Relaxed surfaces of Ag10Te (P4/nmm)

Miller indices refer to the conventional cell with roughly a = 4.2 Å, c = 23.1 Å. A slab's termination, or an adsorbate's site, needn't be the most stable one. Unless it was free, the lattice is the bulk crystal's, which may come from another functional.

A (111) slab (80 Ag and 8 Te atoms), relaxed in r2SCAN+rVV10 with the first 32 atoms held:
88
Lattice="5.8485 0 0 2.9242 23.5156 0 0 0 25.7051" pbc="T T F"
Ag 2.924 3.235 10.794
Ag 5.848 3.235 10.794
Ag 4.386 16.655 11.002
Ag 7.311 16.667 11.003
Ag 2.924 7.201 11.291
Ag 5.848 7.201 11.291
Ag 4.386 20.62 11.499
Ag 7.311 20.623 11.499
Ag 1.462 1.074 11.996
Ag 4.386 1.077 11.997
Ag 2.924 14.496 12.205
Ag 5.848 14.496 12.205
Ag 1.462 5.031 12.492
Ag 4.386 5.043 12.494
Ag 2.924 18.463 12.702
Ag 5.848 18.463 12.702
Ag 4.386 9.106 13.003
Te 1.462 9.249 13.021
Ag 2.924 22.425 13.199
Ag 5.848 22.425 13.199
Te 4.386 12.085 13.376
Ag 7.311 12.227 13.394
Ag 2.924 2.871 13.695
Ag 5.848 2.871 13.695
Ag 4.386 16.303 13.905
Ag 7.311 16.291 13.903
Ag 2.924 6.837 14.192
Ag 5.848 6.837 14.192
Ag 4.386 20.26 14.401
Ag 7.311 20.257 14.4
Ag 1.462 0.714 14.898
Ag 4.386 0.711 14.898
Te 1.468 9.213 6.614
Te 4.393 13.597 7.068
Ag 2.922 23.121 7.543
Ag 5.851 23.121 7.542
Ag 2.899 11.325 7.741
Ag 5.83 11.287 7.741
Ag 2.926 3.638 7.998
Ag 5.847 3.637 7.998
Ag 4.386 17.065 8.215
Ag 7.311 17.093 8.21
Ag 2.918 7.608 8.415
Ag 5.857 7.611 8.413
Ag 4.386 20.952 8.601
Ag 7.31 20.954 8.609
Ag 1.462 1.466 9.06
Ag 4.386 1.463 9.068
Ag 2.921 14.863 9.178
Ag 5.853 14.865 9.182
Ag 1.462 5.445 9.576
Ag 4.387 5.458 9.566
Ag 2.933 18.857 9.799
Ag 5.84 18.856 9.799
Ag 1.466 9.651 9.905
Te 4.389 9.658 10.066
Ag 4.389 12.584 10.147
Ag 2.928 22.799 10.331
Ag 5.845 22.799 10.331
Te 7.312 12.647 10.373
Ag 2.912 14.044 15.043
Ag 5.861 14.044 15.043
Ag 4.387 4.644 15.344
Ag 1.462 4.658 15.353
Ag 2.927 18.104 15.556
Ag 5.846 18.104 15.556
Ag 1.463 8.734 15.951
Ag 2.926 22.025 16.12
Ag 5.847 22.026 16.119
Ag 4.385 11.723 16.287
Te 4.388 8.732 16.362
Ag 2.928 2.466 16.615
Ag 5.845 2.467 16.615
Ag 7.31 15.896 16.733
Ag 4.386 15.887 16.763
Te 1.459 11.518 17.003
Ag 2.896 6.463 17.082
Ag 5.878 6.462 17.082
Ag 4.387 19.914 17.308
Ag 7.309 19.91 17.294
Ag 1.462 0.312 17.71
Ag 4.387 0.308 17.711
Ag 2.964 13.742 17.813
Ag 5.806 13.744 17.813
Ag 1.463 4.312 18.136
Ag 4.387 4.299 18.146
Ag 2.923 17.706 18.326
Ag 5.849 17.705 18.326

A (112) slab (80 Ag and 8 Te atoms), relaxed in r2SCAN+rVV10 with the first 32 atoms held:
88
Lattice="5.8485 0 0 0 24.0549 0 0 0 24.8922" pbc="T T F"
Ag 0 1.74 11.047
Ag 2.924 1.74 11.047
Ag 0 13.46 10.97
Ag 2.924 13.46 10.97
Ag 1.462 19.628 11.009
Ag 4.386 19.625 11.008
Ag 4.386 8.014 11.112
Te 1.462 8.153 11.147
Te 4.386 10.925 11.842
Ag 1.462 11.065 11.877
Ag 0 17.338 11.942
Ag 2.924 17.338 11.942
Ag 0 5.618 12.019
Ag 2.924 5.618 12.019
Ag 1.462 23.508 11.982
Ag 4.386 23.505 11.981
Ag 1.462 15.037 12.873
Ag 4.386 15.049 12.876
Ag 0 21.211 12.913
Ag 2.924 21.211 12.913
Ag 1.462 3.33 12.953
Ag 4.386 3.318 12.95
Ag 0 12.75 13.807
Ag 2.924 12.75 13.807
Ag 1.462 18.914 13.845
Ag 4.386 18.917 13.845
Ag 0 1.029 13.884
Ag 2.924 1.029 13.884
Ag 1.462 7.303 13.949
Te 4.386 7.442 13.984
Te 1.462 10.214 14.679
Ag 4.386 10.354 14.714
Ag 1.462 16.424 7.371
Ag 4.386 16.419 7.382
Ag 0 22.605 7.384
Ag 2.924 22.605 7.384
Ag 1.462 4.742 7.471
Ag 4.386 4.733 7.48
Te 4.386 8.798 8.009
Ag 2.928 2.439 8.234
Ag 5.845 2.439 8.234
Ag 1.462 8.855 8.233
Ag 2.967 14.133 8.166
Ag 5.806 14.133 8.166
Ag 1.462 20.326 8.176
Ag 4.386 20.318 8.187
Te 1.462 11.81 8.515
Ag 4.386 11.638 8.973
Ag 1.462 0.2 9.131
Ag 4.386 0.19 9.139
Ag 2.931 6.49 9.143
Ag 5.842 6.49 9.143
Ag 0.004 18.086 9.103
Ag 2.92 18.086 9.103
Ag 1.462 4.073 10.145
Ag 1.462 15.765 10.092
Ag 4.386 15.753 10.084
Ag 0.003 21.928 10.114
Ag 2.921 21.928 10.114
Ag 4.386 4.079 10.159
Ag 0.006 16.614 14.743
Ag 2.918 16.614 14.743
Ag 0.005 5.005 14.814
Ag 2.919 5.005 14.814
Ag 1.462 22.792 14.783
Ag 4.386 22.796 14.782
Ag 1.462 14.253 15.741
Ag 4.386 14.274 15.72
Ag 4.386 2.64 15.794
Ag 1.462 2.653 15.768
Ag 0.001 20.469 15.768
Ag 2.923 20.469 15.768
Ag 0 0.387 16.688
Ag 2.924 0.387 16.688
Ag 2.94 11.997 16.653
Ag 5.832 11.997 16.653
Ag 1.462 18.217 16.669
Ag 4.386 18.215 16.663
Ag 4.386 6.947 16.892
Ag 2.984 4.363 17.482
Ag 5.789 4.363 17.482
Ag 2.926 15.917 17.46
Ag 5.846 15.917 17.46
Ag 1.462 22.146 17.503
Ag 4.386 22.151 17.494
Te 1.462 6.677 17.606
Ag 1.462 9.618 17.566
Te 4.386 9.796 17.83

A (102) slab (60 Ag and 6 Te atoms), relaxed in r2SCAN+rVV10 with the first 24 atoms held:
66
Lattice="4.1355 0 0 0 24.7556 0 0 0 25.5859" pbc="T T F"
Ag 2.068 5.459 10.59
Ag 0 13.079 11.098
Ag 0 1 11.204
Ag 0 19.418 11.151
Ag 0 7.441 11.293
Ag 2.068 14.957 11.763
Ag 2.068 21.301 11.819
Ag 2.068 2.879 11.87
Te 0 10.27 12.296
Ag 0 16.847 12.433
Ag 0 4.768 12.539
Ag 0 23.188 12.487
Ag 2.068 12.389 13.047
Ag 2.068 18.724 13.099
Ag 2.068 0.309 13.153
Te 2.068 6.886 13.29
Ag 0 14.278 13.716
Ag 0 2.199 13.823
Ag 0 20.611 13.767
Ag 2.068 9.715 14.293
Ag 2.068 16.156 14.382
Ag 2.068 22.495 14.435
Ag 2.068 4.077 14.488
Ag 0 11.698 14.996
Ag 0 14.785 7.306
Ag 0 20.851 7.405
Ag 0 2.354 7.497
Ag 2.068 16.499 7.943
Ag 2.068 22.668 8.012
Ag 2.068 4.151 8.064
Te 0 12.035 8.184
Te 2.068 7.815 8.367
Ag 0 18.245 8.523
Ag 0 24.479 8.579
Ag 0 5.986 8.73
Ag 2.068 13.852 9.103
Ag 2.068 1.567 9.221
Ag 2.068 20.052 9.157
Ag 0 9.439 9.345
Ag 0 15.715 9.884
Ag 0 21.981 9.925
Ag 0 3.516 9.996
Ag 2.068 11.234 10.264
Ag 2.068 17.57 10.528
Ag 2.068 23.874 10.574
Ag 0 18.038 15.012
Ag 0 24.342 15.057
Ag 0 5.922 15.321
Ag 2.068 13.641 15.59
Ag 2.068 1.441 15.702
Ag 2.068 19.931 15.661
Ag 2.068 7.718 16.241
Ag 0 15.59 16.365
Ag 0 21.86 16.429
Ag 0 3.305 16.483
Ag 2.068 11.17 16.856
Ag 2.068 17.433 17.007
Ag 2.068 23.667 17.063
Te 0 9.341 17.219
Te 2.068 5.122 17.402
Ag 0 13.005 17.521
Ag 0 0.657 17.643
Ag 0 19.244 17.574
Ag 2.068 14.803 18.089
Ag 2.068 21.061 18.181
Ag 2.068 2.371 18.28
